Relaxed structures from a DFT study of Rh substituting for Al at the asymmetric 52.2° grain boundary (3 -4 0)/(2 -11 10) (Σ75) in CsCl-type RhAl

They can include metastable forms and reference structures, such as a clean host or a free molecule. Learned potentials proposed many of the starting structures, and made any amorphous part.

A form of the boundary (Al141Rh173), relaxed in r2SCAN:
314
Lattice="8.9356 0 -0.0002 -2.9785 14.8927 -0.0028 -5.8761 5.9934 31.8891" pbc="T T T"
Rh 0 0 0
Rh 2.985 14.891 0.007
Al -1.473 12.813 0.294
Al 1.515 12.813 0.292
Al 4.496 12.817 0.303
Rh 0.027 10.711 0.572
Rh 3.01 10.729 0.576
Rh 5.98 10.719 0.57
Al -1.493 8.626 0.942
Al 4.46 8.631 0.939
Al 1.508 8.624 0.973
Rh -0.015 6.548 1.197
Rh 2.955 6.547 1.174
Rh 5.935 6.555 1.152
Al 1.449 4.482 1.51
Al 4.424 4.481 1.471
Al 7.43 4.481 1.506
Rh -0.018 2.37 1.769
Rh 2.941 2.365 1.756
Rh 5.95 2.367 1.764
Al -1.475 15.174 2.126
Al 1.507 15.168 2.101
Al 4.483 15.183 2.141
Rh -2.942 13.103 2.34
Rh 0.04 13.1 2.314
Rh 3.021 13.113 2.342
Al -1.443 10.989 2.619
Al 1.556 10.977 2.642
Al 4.503 10.981 2.652
Rh -0.02 8.915 3.022
Rh 2.983 8.938 3.016
Rh 5.953 8.945 2.987
Al -1.591 6.874 3.297
Al 4.452 6.883 3.279
Al 1.443 6.88 3.44
Rh 2.93 4.765 3.51
Rh 5.888 4.77 3.488
Rh -0.059 4.755 3.57
Al 4.42 2.634 3.735
Al 7.467 2.643 3.883
Al 1.395 2.693 3.887
Rh 0.039 15.433 4.138
Rh -2.94 15.469 4.17
Rh 3.001 15.457 4.198
Al -1.361 13.356 4.483
Al 1.577 13.386 4.467
Al 4.552 13.402 4.475
Rh -2.872 11.305 4.612
Rh 0.094 11.308 4.552
Rh 3.075 11.329 4.616
Rh 3.093 7.193 5.308
Rh -0.295 7.064 5.368
Rh 5.798 7.22 5.411
Al -1.553 9.233 5.39
Rh 1.419 9.138 5.512
Al -1.684 4.997 5.563
Rh 2.978 2.829 5.708
Rh 5.805 2.937 5.704
Al 4.268 5.048 5.696
Rh 1.551 5.161 5.831
Rh -0.081 2.821 6.029
Rh 4.172 9.439 6.134
Rh 3.121 13.461 6.54
Rh 0.239 13.584 6.51
Rh -2.741 13.776 6.457
Al 4.413 15.624 6.496
Al -1.07 15.713 6.538
Al 1.614 11.265 6.633
Al 5.001 11.722 6.723
Rh -1.199 11.341 6.816
Rh 1.747 15.815 7.13
Al 0.864 7.192 7.535
Rh -0.479 5.203 7.631
Rh 5.767 5.434 7.588
Al 6.866 3.095 7.785
Al 1.566 3.746 7.781
Rh 4.078 3.472 7.885
Rh 3.093 6.125 7.97
Rh -1.721 7.687 7.96
Al 4.69 8.074 8.041
Rh 2.174 9.042 8.24
Al -0.349 9.69 8.324
Rh 3.42 11.293 8.397
Rh -2.604 15.747 8.409
Rh -2.975 10.297 8.54
Al -1.614 12.827 8.707
Rh 0.794 11.914 8.807
Rh 4.918 13.404 8.928
Al 2.334 13.917 8.876
Rh -0.057 14.716 9.164
Rh 3.879 15.948 9.344
Rh -0.375 3.191 9.442
Al 1.542 16.642 9.505
Rh 2.118 2.43 9.72
Rh 5.949 3.904 9.913
Al 3.517 4.594 9.934
Al -1.418 5.925 9.854
Rh 1.118 5.322 9.971
Rh 5.043 6.643 10.118
Al 2.574 7.375 10.104
Rh 0.093 8.056 10.245
Al -2.406 8.694 10.292
Rh 4.003 9.437 10.457
Al 1.544 10.16 10.484
Al -3.511 11.562 10.629
Rh -1.011 10.831 10.68
Rh 2.95 12.261 10.891
Al 0.456 12.972 10.99
Rh -2 13.624 11.107
Al -4.45 14.325 11.183
Rh 1.993 14.99 11.363
Al -0.479 15.653 11.455
Rh -2.934 16.366 11.505
Al 6.54 2.182 11.581
Rh 4.025 2.884 11.818
Al 1.513 3.599 11.788
Rh -0.934 4.306 11.911
Al 5.52 5.006 12.044
Al 0.551 6.382 12.146
Rh 3.047 5.707 12.152
Rh -1.919 7.084 12.256
Al 4.521 7.787 12.319
Rh 2.022 8.465 12.462
Al -0.456 9.163 12.493
Rh -2.949 9.852 12.651
Al 3.503 10.54 12.7
Rh 1.009 11.232 12.868
Al -1.482 11.929 12.911
Rh -3.959 12.609 13.067
Al 2.505 13.297 13.169
Rh 0.016 13.994 13.314
Al -2.468 14.705 13.36
Rh -4.946 15.387 13.501
Al 1.524 16.083 13.602
Al -0.45 2.583 13.725
Rh -0.958 16.786 13.715
Rh 6.013 3.289 13.901
Al 3.522 3.995 13.99
Rh 1.05 4.69 14.078
Al -1.43 5.386 14.138
Rh 5.023 6.098 14.277
Al 2.525 6.793 14.365
Rh 0.048 7.479 14.444
Al -2.436 8.178 14.521
Rh 4.012 8.863 14.645
Al 1.528 9.553 14.736
Rh -0.956 10.245 14.842
Al -3.44 10.932 14.934
Rh 3.012 11.619 15.059
Al 0.53 12.306 15.16
Rh -1.958 13.004 15.25
Al -4.437 13.692 15.345
Rh 2.009 14.39 15.472
Al -0.467 15.093 15.567
Rh -2.953 15.787 15.647
Al -5.429 16.486 15.753
Rh 1.027 17.191 15.865
Al -1.449 17.886 15.942
Rh -0.946 3.689 16.025
Al 5.509 4.394 16.137
Rh 3.033 5.092 16.243
Al 0.548 5.787 16.323
Rh -1.929 6.49 16.418
Al 4.517 7.188 16.545
Rh 2.039 7.876 16.64
Al -0.449 8.574 16.73
Rh -2.932 9.261 16.832
Al 3.52 9.948 16.957
Rh 1.036 10.635 17.049
Al -1.448 11.327 17.154
Rh -3.932 12.017 17.246
Al 2.516 12.702 17.37
Rh 0.032 13.401 17.447
Al -2.445 14.087 17.526
Rh -4.943 14.782 17.613
Al 1.51 15.493 17.752
Rh -0.969 16.19 17.812
Al -3.442 16.885 17.901
Rh -5.933 17.591 17.989
Rh 1.039 4.094 18.175
Al 0.53 18.296 18.165
Al -1.444 4.796 18.288
Rh 5.026 5.493 18.389
Al 2.549 6.175 18.531
Rh 0.064 6.886 18.577
Al -2.425 7.583 18.721
Rh 4.039 8.271 18.823
Al 1.563 8.951 18.979
Rh -0.929 9.648 19.022
Al -3.423 10.34 19.191
Rh 3.029 11.028 19.239
Al 0.536 11.717 19.398
Rh -1.942 12.415 19.428
Al -4.44 13.092 19.571
Rh 1.999 13.796 19.634
Al -0.471 14.498 19.744
Rh -2.967 15.173 19.738
Al -5.439 15.873 19.847
Rh 1.014 16.574 19.98
Al -1.432 17.281 20.102
Rh -3.945 17.996 20.072
Al -6.459 18.698 20.31
Rh 3.015 4.514 20.385
Al 0.56 5.226 20.435
Rh -1.913 5.89 20.528
Al 4.53 6.555 20.708
Rh 2.08 7.256 20.784
Al -0.376 7.908 20.901
Rh -2.869 8.619 20.999
Rh 1.092 10.049 21.21
Al 3.591 9.318 21.262
Al -1.464 10.72 21.406
Rh -3.923 11.443 21.433
Al 2.486 12.185 21.598
Rh -0.012 12.824 21.646
Al -2.494 13.505 21.786
Rh -4.963 14.237 21.772
Rh -1.038 15.558 21.919
Al 1.498 14.955 22.036
Al -3.436 16.285 21.956
Rh -5.869 16.976 21.977
Rh -2.037 18.45 22.171
Al -1.462 4.238 22.386
Rh 0.456 17.689 22.448
Rh -3.799 4.932 22.547
Rh 0.137 6.164 22.726
Al -2.254 6.963 23.015
Rh -4.837 7.475 22.962
Rh -0.714 8.966 23.083
Al 1.694 8.053 23.184
Rh 3.055 10.583 23.35
Rh 2.684 5.133 23.481
Rh -3.34 9.587 23.493
Al 0.43 11.19 23.567
Rh -2.094 11.838 23.65
Al -4.61 12.806 23.85
Rh 1.801 13.193 23.93
Rh -3.013 14.755 23.921
Rh -3.998 17.408 24.006
Al -1.486 17.134 24.109
Al -6.786 17.785 24.105
Rh -5.687 15.446 24.302
Rh 0.559 15.676 24.26
Al -0.784 13.688 24.356
Rh -1.666 5.065 24.76
Rh 1.279 9.539 25.074
Al -4.921 9.158 25.168
Rh -3.041 7.419 25.35
Al -1.534 9.615 25.257
Al 1.15 5.166 25.353
Al -4.333 5.256 25.394
Rh 2.821 7.104 25.433
Rh -0.159 7.296 25.38
Rh -4.091 11.441 25.757
Rh 0.161 18.059 25.861
Rh -1.47 15.719 26.059
Al -4.187 15.832 26.194
Rh -5.725 17.943 26.186
Rh -2.898 18.051 26.183
Al 1.764 15.883 26.328
Rh -1.339 11.742 26.378
Al 1.633 11.647 26.5
Rh -5.718 13.66 26.479
Rh 0.375 13.816 26.522
Rh -3.013 13.687 26.582
Rh -2.994 9.551 27.274
Rh -0.014 9.572 27.339
Rh 2.952 9.575 27.278
Al -4.472 7.477 27.415
Al -1.497 7.494 27.423
Al 1.441 7.523 27.407
Rh -2.921 5.423 27.692
Rh 3.02 5.411 27.72
Rh 0.041 5.447 27.752
Al -7.387 18.236 28.007
Al -1.315 18.187 28.004
Al -4.34 18.246 28.155
Rh 0.139 16.125 28.32
Rh -5.808 16.109 28.402
Rh -2.85 16.115 28.38
Al -1.363 13.999 28.45
Al -4.372 13.997 28.612
Al 1.671 14.006 28.594
Rh -5.873 11.934 28.903
Rh -2.903 11.942 28.874
Rh 0.1 11.965 28.869
Al -4.423 9.899 29.238
Al -1.476 9.903 29.248
Al 1.524 9.891 29.271
Rh -2.941 7.767 29.548
Rh 0.041 7.78 29.576
Rh 3.023 7.777 29.551
Al -4.403 5.697 29.75
Al -1.427 5.712 29.789
Al 1.555 5.706 29.765
Rh -5.87 18.513 30.127
Rh -2.861 18.515 30.134
Rh 0.098 18.51 30.121
Al -7.35 16.399 30.385
Al -4.344 16.399 30.419
Al -1.369 16.397 30.38
Rh -5.855 14.325 30.739
Rh -2.875 14.333 30.716
Rh 0.095 14.332 30.693
Al -1.428 12.256 30.917
Al 1.573 12.254 30.949
Al -4.38 12.249 30.952
Rh -5.9 10.161 31.32
Rh -2.93 10.151 31.315
Rh 0.053 10.169 31.319
Al -4.415 8.063 31.587
Al -1.435 8.067 31.599
Al 1.553 8.067 31.597
Rh -5.883 20.881 31.88

A form of the boundary (Al143Rh175), relaxed in r2SCAN:
318
Lattice="8.9356 0 -0.0028 -2.9785 14.8927 0.0047 -6.053 6.2922 32.3943" pbc="T T T"
Rh 0 0 0
Rh 5.962 0 0.005
Al -1.475 12.828 0.286
Al 1.508 12.829 0.287
Al 4.496 12.832 0.294
Rh 0.031 10.743 0.542
Rh 5.987 10.742 0.546
Rh 3.004 10.755 0.551
Al -1.444 8.636 0.858
Al 1.506 8.635 0.866
Al 4.452 8.642 0.868
Rh -0.008 6.529 1.196
Rh 2.955 6.537 1.194
Rh 5.936 6.553 1.184
Al 1.455 4.448 1.535
Al 4.424 4.456 1.518
Al 7.426 4.452 1.543
Rh 2.943 2.35 1.785
Rh -0.021 2.35 1.81
Rh 5.943 2.352 1.796
Al 1.498 15.175 2.127
Al -1.486 15.178 2.155
Al 4.466 15.187 2.166
Rh 0.03 13.113 2.349
Rh -2.948 13.123 2.368
Rh 3.003 13.125 2.364
Al -1.427 11.032 2.623
Al 4.499 11.036 2.625
Al 1.534 11.005 2.663
Rh 5.992 8.934 2.842
Rh 0.031 8.918 2.893
Rh 2.986 8.945 2.876
Al -1.52 6.826 3.293
Al 4.415 6.834 3.312
Al 1.442 6.852 3.375
Rh 5.895 4.745 3.526
Rh -0.04 4.724 3.604
Rh 2.913 4.742 3.559
Al 4.409 2.637 3.809
Al 7.438 2.646 3.947
Al 1.4 2.678 3.964
Rh 0.009 15.448 4.177
Rh -2.97 15.47 4.24
Rh 2.978 15.476 4.247
Al 1.537 13.416 4.544
Al 4.499 13.408 4.525
Rh 0.087 11.316 4.637
Rh 3.064 11.333 4.642
Rh -2.889 11.354 4.636
Al -1.371 13.375 4.594
Al 4.558 9.236 4.807
Al -1.441 9.232 4.865
Rh -0.139 7.066 5.344
Rh 5.908 7.123 5.27
Rh 2.907 7.286 5.276
Al -1.619 5.012 5.629
Rh 2.978 2.83 5.818
Rh 5.781 3 5.798
Al 4.179 5.19 5.78
Rh 1.535 5.151 5.952
Rh -0.119 2.862 6.114
Al -1.302 15.742 6.464
Rh 0.286 9.32 6.611
Rh 3.057 9.43 6.635
Rh 3.063 13.542 6.608
Rh -2.884 13.724 6.559
Rh 0.184 13.708 6.641
Al 4.354 15.69 6.596
Rh 6.008 9.43 6.735
Al 1.561 11.474 6.735
Al 4.721 11.579 6.757
Rh -1.299 11.492 6.971
Rh 1.748 15.926 7.328
Rh 5.737 5.518 7.631
Rh -0.549 5.254 7.799
Al 0.83 7.192 7.814
Al 6.776 3.162 7.932
Al 1.487 3.776 7.917
Rh 3.998 3.613 8.008
Rh 3.1 6.344 8.13
Rh -1.828 7.684 8.339
Al 4.468 8.479 8.461
Rh -2.66 15.847 8.496
Rh 3.271 11.44 8.639
Rh 1.831 9.23 8.843
Al -0.666 9.871 8.769
Al -1.691 13.054 8.835
Rh -3.043 10.76 8.984
Rh 0.661 12.006 9.012
Al 2.265 13.99 9.006
Rh 4.826 13.51 9.159
Rh -0.097 14.859 9.361
Rh 3.827 16.061 9.534
Rh -0.452 3.299 9.626
Al 4.462 1.902 9.67
Rh 2.043 2.558 9.91
Rh 5.869 4.052 10.073
Al 3.437 4.746 10.079
Rh 1.036 5.467 10.148
Al -1.481 6.02 10.143
Rh 4.968 6.808 10.328
Al 2.487 7.492 10.4
Rh -0.065 8.184 10.616
Al -2.533 8.879 10.583
Rh 3.909 9.643 10.765
Al 1.386 10.376 10.9
Rh -1.104 11.014 11.037
Al -3.63 11.799 11.051
Rh 2.847 12.435 11.173
Al 0.373 13.135 11.19
Rh -2.072 13.797 11.345
Al -4.531 14.489 11.405
Rh 1.915 15.157 11.576
Al -0.552 15.81 11.666
Rh -3.02 16.528 11.73
Al 6.451 2.337 11.768
Rh 3.943 3.046 12.015
Al 1.432 3.746 11.983
Rh -1.02 4.438 12.134
Al 5.43 5.146 12.244
Rh 2.957 5.843 12.363
Al 0.458 6.506 12.391
Rh -2.04 7.217 12.537
Al 4.428 7.932 12.565
Rh 1.931 8.611 12.745
Al -0.565 9.309 12.804
Rh -3.051 10.013 12.95
Al 3.401 10.71 12.999
Rh 0.915 11.41 13.168
Al -1.577 12.117 13.208
Rh -4.053 12.797 13.352
Al 2.409 13.481 13.42
Rh -0.067 14.168 13.552
Al -2.55 14.877 13.596
Rh -5.032 15.558 13.738
Al 1.439 16.252 13.82
Rh -1.042 16.95 13.942
Al -0.537 2.735 13.964
Rh 5.923 3.441 14.129
Al 3.434 4.14 14.217
Rh 0.958 4.834 14.312
Al -1.527 5.526 14.381
Rh 4.918 6.232 14.518
Al 2.435 6.927 14.604
Rh -0.048 7.615 14.705
Al -2.535 8.316 14.784
Rh 3.916 9.009 14.907
Al 1.435 9.704 14.998
Rh -1.052 10.402 15.112
Al -3.535 11.094 15.203
Rh 2.92 11.79 15.317
Al 0.434 12.484 15.425
Rh -2.049 13.181 15.51
Al -4.531 13.877 15.613
Rh 1.921 14.568 15.719
Al -0.558 15.267 15.81
Rh -3.039 15.959 15.898
Al -5.519 16.654 16.006
Rh 0.935 17.35 16.112
Al 1.436 3.15 16.195
Rh -1.041 3.843 16.281
Al 5.413 4.539 16.388
Rh 2.933 5.234 16.495
Al 0.452 5.926 16.583
Rh -2.027 6.625 16.675
Al 4.425 7.316 16.781
Rh 1.943 8.012 16.884
Al -0.54 8.709 16.969
Rh -3.026 9.403 17.076
Al 3.429 10.099 17.19
Rh 0.946 10.791 17.282
Al -1.541 11.489 17.396
Rh -4.022 12.185 17.487
Al 2.429 12.877 17.61
Rh -0.058 13.578 17.689
Al -2.541 14.266 17.79
Rh -5.024 14.961 17.876
Al 1.421 15.667 18.013
Rh -1.064 16.359 18.081
Al -3.54 17.053 18.177
Rh -6.029 17.752 18.264
Al 0.431 18.458 18.43
Rh 0.936 4.243 18.452
Al -1.545 4.942 18.573
Rh 4.926 5.635 18.656
Al 2.444 6.316 18.798
Rh -0.039 7.025 18.841
Al -2.515 7.712 18.974
Rh 3.947 8.396 19.041
Al 1.471 9.076 19.186
Rh -1.021 9.784 19.226
Al -3.507 10.483 19.395
Rh 2.945 11.181 19.444
Al 0.459 11.884 19.59
Rh -2.037 12.582 19.649
Al -4.534 13.262 19.829
Rh 1.934 13.976 19.857
Al -0.564 14.687 20.002
Rh -3.063 15.35 20.031
Al -5.536 16.047 20.15
Rh 0.914 16.755 20.259
Al -1.538 17.447 20.411
Rh -4.049 18.147 20.378
Al -6.557 18.856 20.626
Rh 2.914 4.665 20.664
Al 0.446 5.383 20.728
Rh -2.021 6.036 20.818
Al 4.425 6.704 20.988
Rh 1.966 7.396 21.049
Al -0.479 8.058 21.204
Rh -2.953 8.758 21.22
Al 3.524 9.394 21.343
Rh 0.998 10.179 21.357
Al -1.492 10.817 21.494
Rh -4.015 11.55 21.629
Al 2.427 12.314 21.811
Rh -0.041 13.009 21.778
Al -2.593 13.701 21.994
Rh -5.074 14.385 22.066
Rh -1.142 15.726 22.245
Al 1.375 15.173 22.251
Al -3.543 16.447 22.315
Rh -5.975 17.141 22.32
Rh -2.149 18.635 22.484
Al -4.568 19.291 22.723
Rh 0.346 17.894 22.768
Rh -3.933 5.132 22.859
Rh -0.009 6.334 23.033
Rh -4.932 7.683 23.235
Al -2.371 7.203 23.387
Rh -0.767 9.187 23.382
Rh 2.937 10.433 23.409
Al 1.585 8.139 23.558
Al 0.56 11.322 23.625
Rh -1.937 11.963 23.551
Rh -3.377 9.753 23.755
Rh 2.554 5.346 23.897
Al -4.574 12.714 23.933
Rh 1.722 13.509 24.054
Rh -3.206 14.849 24.264
Rh -4.104 17.58 24.385
Al -1.593 17.417 24.476
Al -6.882 18.031 24.461
Al -0.936 14.001 24.58
Rh 0.443 15.939 24.595
Rh -5.843 15.675 24.763
Rh -1.854 5.268 25.065
Rh 1.193 9.701 25.422
Al -4.827 9.614 25.637
Al -1.667 9.719 25.658
Rh -6.114 11.763 25.658
Al -4.46 5.503 25.797
Rh -0.29 7.485 25.752
Rh 2.778 7.469 25.835
Rh -3.169 7.651 25.785
Rh -3.163 11.763 25.758
Rh -0.392 11.873 25.783
Al 1.196 5.451 25.93
Rh 0.013 18.331 26.28
Rh -1.641 16.042 26.442
Al -4.285 16.003 26.614
Rh -5.887 18.193 26.595
Rh -3.084 18.363 26.576
Al 1.513 16.181 26.765
Rh 0.033 14.127 27.049
Rh -3.013 13.907 27.118
Rh -6.014 14.07 27.124
Al 1.335 11.961 27.529
Al -4.664 11.957 27.587
Al 1.265 7.818 27.799
Rh 2.783 9.839 27.757
Rh -3.17 9.86 27.751
Rh -0.193 9.877 27.756
Al -4.605 7.785 27.868
Al -1.643 7.777 27.85
Rh -3.084 5.717 28.147
Rh -0.115 5.745 28.217
Rh 2.864 5.724 28.154
Al -7.544 18.547 28.447
Al -1.506 18.515 28.43
Al -4.515 18.556 28.584
Rh -3.019 16.452 28.834
Rh -0.066 16.469 28.79
Rh -6.001 16.448 28.868
Al -1.548 14.341 29.018
Al -4.521 14.359 29.081
Al 1.414 14.367 29.101
Rh -3.092 12.248 29.517
Rh -0.136 12.275 29.5
Rh -6.098 12.259 29.552
Al -1.64 10.188 29.73
Al -4.605 10.157 29.769
Al 1.321 10.161 29.771
Rh -3.109 8.068 30.029
Rh -0.136 8.08 30.045
Rh 2.842 8.07 30.025
Al -4.572 6.006 30.227
Al 1.38 6.015 30.238
Al -1.604 6.018 30.267
Rh -6.049 18.841 30.597
Rh -3.049 18.843 30.609
Rh -0.085 18.843 30.584
Al -7.532 16.741 30.85
Al -4.53 16.737 30.876
Al -1.561 16.745 30.858
Rh -6.042 14.64 31.209
Rh -3.061 14.656 31.2
Rh -0.098 14.664 31.198
Al -4.558 12.551 31.525
Al -1.612 12.558 31.528
Al 1.338 12.557 31.535
Rh -3.11 10.438 31.843
Rh -6.093 10.451 31.848
Rh -0.137 10.45 31.851
Al -4.602 8.361 32.099
Al -1.614 8.364 32.107
Al 1.369 8.365 32.108
Rh -3.09 6.3 32.384
